Relaxed structures: P63/mmc LiO(11-20) on F-43m CdSe(110)

2 cells of LiO(11-20) on 3 of CdSe(110), with [0001] along [1-1-2]; the film is strained by −1.0% and −1.5% in the plane and +0.6% along its normal. The learned potential PET-MAD placed the film on the substrate, for up to three pairs of terminations. DFT then relaxed up to 6 Å on each side of the interface, with the rest of the substrate held and the rest of the film rigid, and the same atoms of each slab alone.

The interface (33 Cd, 88 Li, 88 O and 33 Se atoms), relaxed in r2SCAN+rVV10:
242
Lattice="4.3211 6.1109 0 -8.6421 6.1109 0 0 0 53.76" pbc="T T F"
Se -2.155 1.693 7.137
Se -6.476 7.804 7.137
Se -2.155 7.804 7.137
Cd 0.005 0.479 7.869
Cd -4.316 6.59 7.869
Cd 0.005 6.59 7.869
Cd -2.156 3.071 9.362
Cd 2.165 3.071 9.362
Cd -2.156 9.182 9.362
Se -4.318 4.598 9.531
Se 0.003 4.598 9.531
Se -4.318 10.708 9.531
Se -2.156 1.574 11.599
Se -6.477 7.685 11.599
Se -2.156 7.685 11.599
Cd 0.005 0.041 11.688
Cd -4.316 6.152 11.688
Cd 0.005 6.152 11.688
Cd -2.16 3.055 13.794
Cd 2.16 3.055 13.794
Se -4.321 4.583 13.794
Se 0 4.583 13.794
Cd -2.16 9.166 13.794
Se -4.321 10.694 13.794
Cd 0 0 15.954
Se -2.161 1.528 15.954
Cd -4.321 6.111 15.954
Cd 0 6.111 15.954
Se -6.482 7.639 15.954
Se -2.161 7.639 15.954
Cd -2.16 3.055 18.115
Cd 2.16 3.055 18.115
Se -4.321 4.583 18.115
Se 0 4.583 18.115
Cd -2.16 9.166 18.115
Se -4.321 10.694 18.115
Cd 0 0 20.275
Se -2.16 1.528 20.275
Cd -4.321 6.111 20.275
Cd 0 6.111 20.275
Se -6.482 7.639 20.275
Se -2.161 7.639 20.275
Cd -2.16 3.055 22.436
Cd 2.16 3.055 22.436
Se -4.321 4.583 22.436
Se 0 4.583 22.436
Cd -2.16 9.166 22.436
Se -4.321 10.694 22.436
Se 2.151 7.547 24.487
Cd -8.619 6.096 24.595
Cd -4.341 6.168 24.555
Se -2.143 7.624 24.578
Se -6.503 7.679 24.629
Cd -0.013 6.023 24.661
Cd -2.025 2.969 26.573
Se -4.235 4.431 26.556
Cd -2.281 9.35 26.567
Se -4.448 10.785 26.806
Se 0.014 4.601 26.912
Cd -6.469 9.098 26.893
Cd -4.032 5.984 28.583
Cd -0.218 6.626 28.646
Se -2.187 1.625 28.809
Se -6.272 7.307 28.804
Se -2.398 8.025 28.812
Cd 0.005 0.122 29.002
Li -3.168 3.497 30.611
O -3.636 5.456 30.788
O -0.538 6.394 30.993
Li -4.3 7.823 30.964
O -4.2 10.911 30.965
O -4.669 4.395 31.113
Li 2.542 4.916 31.078
Li -6.926 7.381 31.13
Li -1.548 8.076 31.1
O -4.984 9.616 31.078
Li -2.247 10.711 31.132
O -0.119 1.448 31.23
O 0.645 2.747 31.255
Li -0.122 4.476 31.307
Li 2.238 7.573 31.332
O 0.225 7.666 31.307
Li -2.225 5.942 32.328
O -2.337 2.996 32.52
Li -4.72 5.586 32.548
O -2.94 7.938 32.519
O 1.385 4.892 32.626
O -6.586 6.046 32.593
Li -8.622 6.116 32.584
O 2.283 6.119 32.634
O -5.677 7.271 32.574
O -2.104 9.211 32.559
Li -3.965 9.642 32.629
Li -0.434 2.558 32.743
Li 2.126 3.04 32.666
O -1.43 4.196 32.671
Li 0.383 6.53 32.724
Li -0.039 9.155 32.719
O -3.583 5.689 34.126
Li -1.845 8.057 34.147
O -0.113 1.384 34.23
O 0.775 2.626 34.242
Li -2.558 4.075 34.175
O -4.459 4.444 34.199
Li -0.032 4.54 34.241
Li 2.538 5.044 34.199
O -0.8 6.455 34.198
Li -6.859 7.094 34.182
Li -4.343 7.581 34.155
Li 2.123 7.595 34.228
O 0.072 7.709 34.248
O -5.097 9.51 34.192
Li -2.168 10.659 34.195
O -4.228 10.766 34.184
Li -0.376 2.504 35.75
O -2.251 2.888 35.748
Li -4.697 5.559 35.75
O -6.572 5.944 35.748
O -1.4 4.165 35.751
O 1.361 4.919 35.75
Li -2.177 6.068 35.75
O 2.212 6.195 35.75
Li 0.338 6.581 35.751
O -5.721 7.22 35.751
O -2.96 7.975 35.75
Li -6.498 9.124 35.75
Li -0.018 9.126 35.75
O -2.109 9.25 35.75
Li -3.983 9.637 35.751
Li -4.339 12.181 35.75
O -0.09 1.361 37.308
O 0.761 2.637 37.31
Li -2.537 4.032 37.309
O -4.411 4.416 37.308
Li -0.017 4.54 37.31
Li 2.498 5.053 37.31
O -3.56 5.693 37.31
O -0.799 6.447 37.309
Li -6.858 7.087 37.309
Li -4.338 7.596 37.31
Li 2.142 7.598 37.309
O 0.051 7.722 37.309
Li -1.823 8.109 37.31
O -5.12 9.502 37.309
Li -2.179 10.653 37.309
O -4.27 10.778 37.309
Li -0.376 2.504 38.869
O -2.251 2.888 38.867
O -1.4 4.165 38.87
O 1.361 4.919 38.869
Li -4.697 5.559 38.869
O -6.572 5.944 38.867
Li -2.177 6.068 38.869
O 2.212 6.195 38.869
Li 0.338 6.581 38.87
O -5.721 7.22 38.87
O -2.96 7.975 38.869
Li -6.498 9.124 38.869
Li -0.018 9.126 38.869
O -2.109 9.25 38.869
Li -3.983 9.637 38.87
Li -4.339 12.181 38.869
O -0.09 1.361 40.426
O 0.761 2.637 40.429
Li -2.537 4.032 40.428
O -4.411 4.416 40.426
Li -0.017 4.54 40.429
Li 2.498 5.053 40.429
O -3.56 5.693 40.429
O -0.799 6.447 40.428
Li -6.858 7.087 40.428
Li -4.338 7.596 40.429
Li 2.142 7.598 40.428
O 0.051 7.722 40.428
Li -1.823 8.109 40.429
O -5.12 9.502 40.428
Li -2.179 10.653 40.428
O -4.27 10.778 40.428
Li -0.376 2.504 41.987
O -2.251 2.888 41.986
O -1.4 4.165 41.989
O 1.361 4.919 41.988
Li -4.697 5.559 41.987
O -6.572 5.944 41.986
Li -2.177 6.068 41.988
O 2.212 6.195 41.988
Li 0.338 6.581 41.989
O -5.721 7.22 41.989
O -2.96 7.975 41.988
Li -6.498 9.124 41.988
Li -0.018 9.126 41.988
O -2.109 9.25 41.988
Li -3.983 9.637 41.989
Li -4.339 12.181 41.988
O -0.126 1.39 43.523
O 0.749 2.642 43.526
Li -2.566 4.051 43.54
O -4.447 4.446 43.523
Li -0.019 4.542 43.482
Li 2.525 5.033 43.541
O -3.572 5.698 43.526
O -0.785 6.441 43.525
Li -6.887 7.106 43.54
Li -4.34 7.597 43.482
Li 2.14 7.6 43.491
O 0.087 7.693 43.527
Li -1.796 8.089 43.541
O -5.106 9.496 43.525
O -4.234 10.748 43.527
Li -2.181 10.655 43.491
Li -0.43 2.542 45.052
O -2.342 2.965 45.14
O -1.468 4.2 45.141
O 1.432 4.879 45.143
Li -4.751 5.598 45.052
O -6.663 6.02 45.14
Li -2.178 6.069 45.122
O 2.302 6.117 45.145
Li 0.392 6.542 45.056
O -5.79 7.255 45.141
O -2.889 7.934 45.143
Li -6.499 9.124 45.122
Li -0.02 9.129 45.12
O -2.019 9.173 45.145
Li -3.929 9.597 45.056
Li -4.341 12.184 45.12
Li -0.019 4.54 46.432
Li -4.341 7.596 46.432
Li 2.14 7.598 46.434
Li -2.182 10.653 46.434
O -0.263 1.492 46.599
O 0.615 2.733 46.608
O -4.584 4.548 46.599
O -3.706 5.789 46.608
O -0.646 6.348 46.605
O 0.228 7.591 46.613
O -4.968 9.404 46.605
O -4.093 10.646 46.613
Li -2.794 4.21 46.655
Li 2.756 4.871 46.656
Li -7.115 7.266 46.655
Li -1.565 7.927 46.656

The strained slab of P63/mmc LiO(11-20) alone (88 Li and 88 O atoms), relaxed in r2SCAN+rVV10:
176
Lattice="4.3211 6.1109 0 -8.6421 6.1109 0 0 0 28.8" pbc="T T F"
Li -2.784 4.204 6.576
Li 2.742 4.875 6.576
Li -7.106 7.26 6.576
Li -1.579 7.931 6.576
O -0.257 1.481 6.656
O 0.624 2.728 6.658
O -4.578 4.537 6.656
O -3.697 5.784 6.658
O -0.665 6.351 6.656
O 0.215 7.599 6.656
O -4.986 9.407 6.656
O -4.106 10.654 6.656
Li -0.021 4.54 6.818
Li -4.342 7.595 6.818
Li 2.139 7.595 6.814
Li -2.182 10.651 6.814
O -2.344 2.96 8.11
O -1.468 4.201 8.113
O 1.427 4.879 8.112
O -6.665 6.016 8.11
Li -2.181 6.067 8.112
O 2.302 6.12 8.11
O -5.789 7.256 8.113
O -2.894 7.934 8.112
Li -6.502 9.123 8.112
Li -0.022 9.125 8.107
O -2.019 9.175 8.11
Li -4.343 12.18 8.107
Li -0.429 2.537 8.199
Li -4.75 5.593 8.199
Li 0.387 6.544 8.198
Li -3.935 9.599 8.198
O -0.129 1.389 9.744
O 0.746 2.642 9.745
Li -2.57 4.049 9.71
O -4.45 4.445 9.744
Li 2.527 5.031 9.71
O -3.575 5.697 9.745
O -0.789 6.438 9.744
Li -6.891 7.104 9.71
Li 2.139 7.596 9.749
O 0.087 7.691 9.744
Li -1.795 8.086 9.71
O -5.11 9.494 9.744
O -4.235 10.746 9.744
Li -2.182 10.651 9.749
Li -0.021 4.54 9.76
Li -4.342 7.596 9.76
Li -0.379 2.502 11.281
O -2.253 2.886 11.28
O -1.403 4.163 11.283
O 1.359 4.917 11.282
Li -4.7 5.557 11.281
O -6.574 5.942 11.28
Li -2.18 6.066 11.282
O 2.209 6.193 11.282
Li 0.335 6.579 11.282
O -5.724 7.218 11.283
O -2.962 7.973 11.282
Li -6.501 9.122 11.282
Li -0.021 9.124 11.282
O -2.112 9.248 11.282
Li -3.986 9.635 11.282
Li -4.342 12.179 11.282
O -0.093 1.358 12.839
O 0.758 2.635 12.842
Li -2.54 4.029 12.841
O -4.414 4.414 12.839
Li -0.02 4.538 12.841
Li 2.496 5.051 12.842
O -3.563 5.691 12.842
O -0.802 6.445 12.841
Li -6.861 7.085 12.841
Li -4.34 7.594 12.841
Li 2.139 7.596 12.841
O 0.049 7.72 12.841
Li -1.826 8.107 12.842
O -5.123 9.501 12.841
Li -2.181 10.652 12.841
O -4.272 10.776 12.841
Li -0.379 2.502 14.4
O -2.253 2.886 14.399
O -1.403 4.163 14.401
O 1.359 4.917 14.4
Li -4.7 5.557 14.4
O -6.574 5.942 14.399
Li -2.18 6.066 14.401
O 2.209 6.193 14.4
Li 0.335 6.579 14.401
O -5.724 7.218 14.401
O -2.962 7.973 14.4
Li -6.501 9.122 14.401
Li -0.021 9.124 14.4
O -2.112 9.248 14.4
Li -3.986 9.635 14.401
Li -4.342 12.179 14.4
O -0.093 1.358 15.958
O 0.758 2.635 15.961
Li -2.54 4.029 15.96
O -4.414 4.414 15.958
Li -0.02 4.538 15.96
Li 2.496 5.051 15.961
O -3.563 5.691 15.961
O -0.802 6.445 15.96
Li -6.861 7.085 15.96
Li -4.34 7.594 15.96
Li 2.139 7.596 15.96
O 0.049 7.72 15.96
Li -1.826 8.107 15.961
O -5.123 9.501 15.96
Li -2.181 10.652 15.96
O -4.272 10.776 15.96
Li -0.379 2.502 17.519
O -2.253 2.886 17.517
O -1.403 4.163 17.52
O 1.359 4.917 17.519
Li -4.7 5.557 17.519
O -6.574 5.942 17.517
Li -2.18 6.066 17.52
O 2.209 6.193 17.519
Li 0.335 6.579 17.52
O -5.724 7.218 17.52
O -2.962 7.973 17.519
Li -6.501 9.122 17.52
Li -0.021 9.124 17.519
O -2.112 9.248 17.519
Li -3.986 9.635 17.52
Li -4.342 12.179 17.519
Li -0.022 4.54 19.014
Li -4.343 7.595 19.014
Li 2.137 7.598 19.023
Li -2.184 10.653 19.023
O -0.128 1.388 19.054
O 0.746 2.64 19.057
Li -2.569 4.048 19.072
O -4.449 4.444 19.054
Li 2.523 5.031 19.073
O -3.575 5.696 19.057
O -0.787 6.439 19.057
Li -6.89 7.104 19.072
O 0.084 7.691 19.059
Li -1.798 8.087 19.073
O -5.109 9.494 19.057
O -4.237 10.746 19.059
Li -0.433 2.54 20.584
Li -4.754 5.596 20.584
Li 0.39 6.54 20.588
Li -3.931 9.595 20.588
O -2.344 2.963 20.672
O -1.471 4.198 20.673
O 1.43 4.877 20.675
O -6.665 6.018 20.672
Li -2.181 6.066 20.653
O 2.299 6.115 20.676
O -5.792 7.253 20.673
O -2.891 7.932 20.675
Li -6.502 9.122 20.653
Li -0.023 9.127 20.651
O -2.022 9.171 20.676
Li -4.344 12.182 20.651
Li -0.022 4.538 21.963
Li -4.343 7.594 21.963
Li 2.137 7.596 21.966
Li -2.184 10.651 21.966
O -0.266 1.49 22.131
O 0.612 2.731 22.14
O -4.587 4.545 22.131
O -3.709 5.787 22.14
O -0.649 6.346 22.137
O 0.225 7.589 22.144
O -4.97 9.402 22.137
O -4.096 10.644 22.144
Li -2.797 4.208 22.187
Li 2.753 4.869 22.188
Li -7.118 7.264 22.187
Li -1.568 7.925 22.188
